Relaxed structures: NbC on Cd2SeTe(110)

The contact is strained to fit the semiconductor's face, in one or more orientations, and the learned potential PET-MAD chose the terminations. DFT then relaxed each cell, with the semiconductor's middle held.

A periodic cell with two interfaces (C28Cd21Nb32Se14Te10), relaxed in r2SCAN:
105
Lattice="4.5008 6.3242 0 -4.5008 6.3242 0 2.3865 1.4311 37.7829" pbc="T T T"
Cd 0 6.213 0
Te -2.25 7.905 0
Te 2.25 7.905 0
Cd 0 12.537 0
Cd 2.25 3.273 2.25
Se 0 4.744 2.25
Cd 2.25 9.598 2.25
Se 0 11.068 2.25
Cd 0 6.213 4.5
Cd 4.501 6.213 4.5
Te -2.25 7.905 4.5
Te 2.25 7.905 4.5
Se 0.012 4.712 6.709
Se 0.017 11.051 6.728
Cd 2.27 3.244 6.8
Cd 2.26 9.533 6.8
Cd 0.136 6.36 8.777
Cd 4.401 6.354 8.83
Te -2.225 7.921 9.103
Te 2.265 8.075 9.137
Cd 2.378 3.605 11.076
Se 0.071 4.914 11.237
Se 0.266 11.128 11.247
Se 2.748 7.954 12.463
C 2.362 3.276 13.433
Nb -0.118 6.328 13.447
Nb 0.261 3.248 13.485
C -2.136 6.353 13.472
Nb 4.795 6.375 13.468
Nb -0.089 9.637 13.463
C 0.135 7.989 14.829
C 0.111 4.827 14.891
C 4.661 7.989 14.939
C 0.118 11.153 14.893
Nb -2.114 7.988 14.989
Nb 2.368 4.757 15.101
Nb 2.388 7.996 15.08
Nb 2.369 11.21 15.104
Nb 0.096 3.256 16.52
Nb 0.169 6.418 16.503
C 2.38 6.426 16.549
Nb 4.599 6.405 16.497
Nb 0.16 9.566 16.504
C 2.378 3.28 16.572
C -2.13 6.37 16.575
C 2.374 9.543 16.562
C 0.128 4.832 18.141
Nb 2.39 4.852 18.141
Nb -2.119 7.992 18.096
C 0.136 7.984 18.127
C 4.632 7.991 18.142
Nb 2.366 11.127 18.144
Nb 2.398 7.985 18.151
C 0.134 11.14 18.165
C 2.382 3.242 19.729
Nb 0.148 3.278 19.738
C -2.118 6.412 19.712
Nb 0.126 6.397 19.734
C 2.385 6.409 19.727
Nb 4.64 6.399 19.739
C 2.386 9.566 19.739
Nb 0.129 9.53 19.757
C 0.135 4.853 21.315
C 0.129 7.949 21.309
Nb 2.372 7.985 21.332
C 4.643 8.026 21.278
C 0.133 11.135 21.279
Nb 2.356 4.841 21.363
Nb -2.106 7.987 21.355
Nb 2.416 11.165 21.359
Nb 0.138 3.215 22.835
Nb 0.138 6.44 22.803
Nb 4.637 6.414 22.838
Nb 0.13 9.553 22.821
C 2.383 3.252 22.952
C -2.12 6.404 22.96
C 2.393 6.408 22.959
C 2.39 9.578 22.955
Nb 2.586 4.852 24.36
Nb -2.32 7.955 24.362
Nb 2.595 7.956 24.358
C 0.135 11.125 24.399
Nb 2.183 11.181 24.361
C 4.637 7.994 24.479
Se 0.138 8.03 25.115
Cd 0.137 3.753 25.85
Se 2.389 6.267 26.632
Se 2.391 12.585 26.635
Cd 0.137 11.248 26.772
Te 4.638 9.408 28.634
Te 0.137 9.315 28.782
Cd -2.17 7.708 28.949
Cd 2.445 7.708 28.948
Cd 0.136 4.668 30.987
Cd 0.136 10.995 31.028
Se 2.388 6.138 31.071
Se 2.385 12.461 31.071
Cd -2.114 7.644 33.283
Cd 2.387 7.644 33.283
Te 0.136 9.336 33.283
Te 4.637 9.336 33.283
Cd 0.136 4.705 35.533
Se 2.387 6.175 35.533
Cd 0.136 11.029 35.533
Se 2.387 12.499 35.533

A periodic cell with two interfaces (C39Cd39Nb47Se20Te21), relaxed in r2SCAN:
166
Lattice="4.5008 6.3242 0 -9.0015 6.3242 0 -0.4981 3.897 41.9066" pbc="T T T"
Te -2.25 1.58 0
Cd -4.501 6.213 0
Cd 0 6.213 0
Te -6.751 7.905 0
Te -2.25 7.905 0
Cd -4.501 12.537 0
Cd -2.25 3.273 2.25
Se -4.501 4.744 2.25
Se 0 4.744 2.25
Cd -6.751 9.598 2.25
Cd -2.25 9.598 2.25
Se -4.501 11.068 2.25
Cd -4.501 6.213 4.5
Cd 0 6.213 4.5
Te -6.751 7.905 4.5
Te -2.25 7.905 4.5
Te 2.25 7.905 4.5
Cd -4.501 12.537 4.5
Se 0.003 4.663 6.63
Cd -2.269 3.252 6.762
Se -4.508 4.742 6.758
Cd -6.734 9.538 6.813
Cd -2.262 9.591 6.77
Se -4.507 11.059 6.752
Cd -0.032 6.184 8.785
Cd -4.533 6.245 8.987
Te 2.25 7.826 8.965
Te -2.263 7.914 9.033
Cd -4.452 12.516 8.999
Te -6.754 7.938 9.139
Cd -2.185 3.519 10.864
Se 0.016 4.85 10.996
Se -4.538 4.685 11.201
Se -4.487 11.078 11.295
Cd -2.276 9.534 11.361
Cd -6.827 9.702 11.415
Te -2.034 7.684 13.537
Te -6.31 7.647 13.634
Cd -4.552 12.453 13.573
Cd -4.053 5.609 13.663
Te -1.775 3.154 13.829
Se 1.509 5.051 13.971
Cd 0.666 7.421 14.714
Se -2.332 10.858 15.301
Nb -0.043 4.297 16.046
C -3.843 5.594 16.04
Nb -3.194 3.677 16.142
Nb -7.708 6.828 16.143
Nb -4.671 7.731 16.14
C -8.443 8.753 16.133
C -5.365 9.832 16.125
Nb -6.092 11.672 16.105
Nb -1.587 8.684 16.195
C -1.654 4.018 17.526
C 1.359 5.072 17.533
C -6.124 7.188 17.562
C -3.112 8.233 17.565
Nb -6.863 9.282 17.634
C -0.125 9.299 17.594
Nb -0.905 11.42 17.626
C -4.643 12.454 17.563
Nb -2.459 6.107 17.703
Nb -3.874 10.333 17.666
Nb 0.607 7.174 17.772
Nb 3.66 8.247 17.755
Nb -0.155 4.562 19.138
Nb -4.627 7.716 19.149
Nb -6.132 11.939 19.149
C -3.871 5.612 19.194
C -0.87 6.647 19.197
C 2.088 7.692 19.222
C -8.428 8.749 19.225
Nb -1.626 8.749 19.178
C -5.363 9.824 19.224
Nb 1.363 9.775 19.173
C -2.381 10.866 19.214
Nb -3.115 12.979 19.163
Nb -0.877 11.417 20.716
C -1.644 4.014 20.803
C 1.361 5.058 20.799
Nb -2.337 6.132 20.789
C -6.129 7.18 20.791
Nb 0.615 7.156 20.777
C -3.141 8.236 20.794
Nb 3.573 8.211 20.816
Nb -6.918 9.275 20.751
C -0.131 9.293 20.806
Nb -3.869 10.367 20.792
C -4.637 12.448 20.788
C -5.37 9.818 22.35
Nb -0.135 4.519 22.401
C -3.883 5.6 22.367
C -0.906 6.64 22.359
Nb -4.626 7.698 22.394
C 2.102 7.697 22.377
C -8.382 8.758 22.356
Nb -1.636 8.765 22.413
Nb 1.37 9.825 22.382
C -2.375 10.875 22.366
Nb -6.136 11.929 22.398
Nb -3.144 12.987 22.389
Nb 0.568 7.158 23.926
Nb -6.853 9.29 23.925
C -1.635 4.004 23.979
C 1.363 5.063 23.974
Nb -2.384 6.128 24.039
C -6.111 7.175 23.957
C -3.132 8.236 23.978
C -0.156 9.284 23.976
Nb -3.886 10.336 24.031
Nb -0.898 11.396 23.977
C -4.642 12.457 23.989
Nb 3.62 8.231 24.05
Nb -0.092 4.483 25.423
Nb 1.341 9.743 25.419
Nb -3.117 13.041 25.42
Nb -4.617 7.712 25.465
Nb -1.65 8.757 25.491
Nb -6.216 11.958 25.453
C -3.871 5.59 25.579
C -0.85 6.629 25.61
C 2.083 7.696 25.561
C -8.384 8.765 25.597
C -5.397 9.832 25.568
C -2.385 10.882 25.574
Nb 0.699 7.152 26.941
Nb -6.881 9.236 26.903
Nb -2.331 6.023 27.027
Nb -3.941 10.495 26.976
Nb -0.864 11.377 26.95
Te 1.14 9.879 28.265
Te -2.841 12.857 28.317
Cd -4.44 7.777 28.385
Te -6.4 11.663 28.4
Cd -0.301 4.387 28.499
Cd -1.671 8.775 28.464
Cd -2.435 6.341 30.109
Se -4.962 15.274 30.67
Cd 1.845 7.45 30.797
Se -0.64 8.297 30.995
Se -4.782 8.451 30.959
Cd -2.723 13.968 31.12
Te -2.846 5.42 32.786
Te -7.208 11.829 32.858
Te -2.745 11.81 32.892
Cd -0.543 10.024 32.994
Cd -4.972 10.138 32.991
Cd -0.54 3.905 33.061
Cd -2.777 7.111 35.081
Cd 1.76 7.161 35.149
Se -4.994 8.623 35.19
Se -0.525 8.575 35.223
Cd -2.73 13.476 35.161
Se -4.981 14.952 35.178
Cd -0.498 3.786 37.406
Te -2.748 5.478 37.406
Cd -4.999 10.11 37.406
Cd -0.498 10.11 37.406
Te -7.249 11.802 37.406
Te -2.748 11.802 37.406
Cd -2.748 7.17 39.657
Cd 1.752 7.17 39.657
Se -4.999 8.641 39.657
Se -0.498 8.641 39.657
Cd -2.748 13.495 39.657
Se -4.999 14.965 39.657
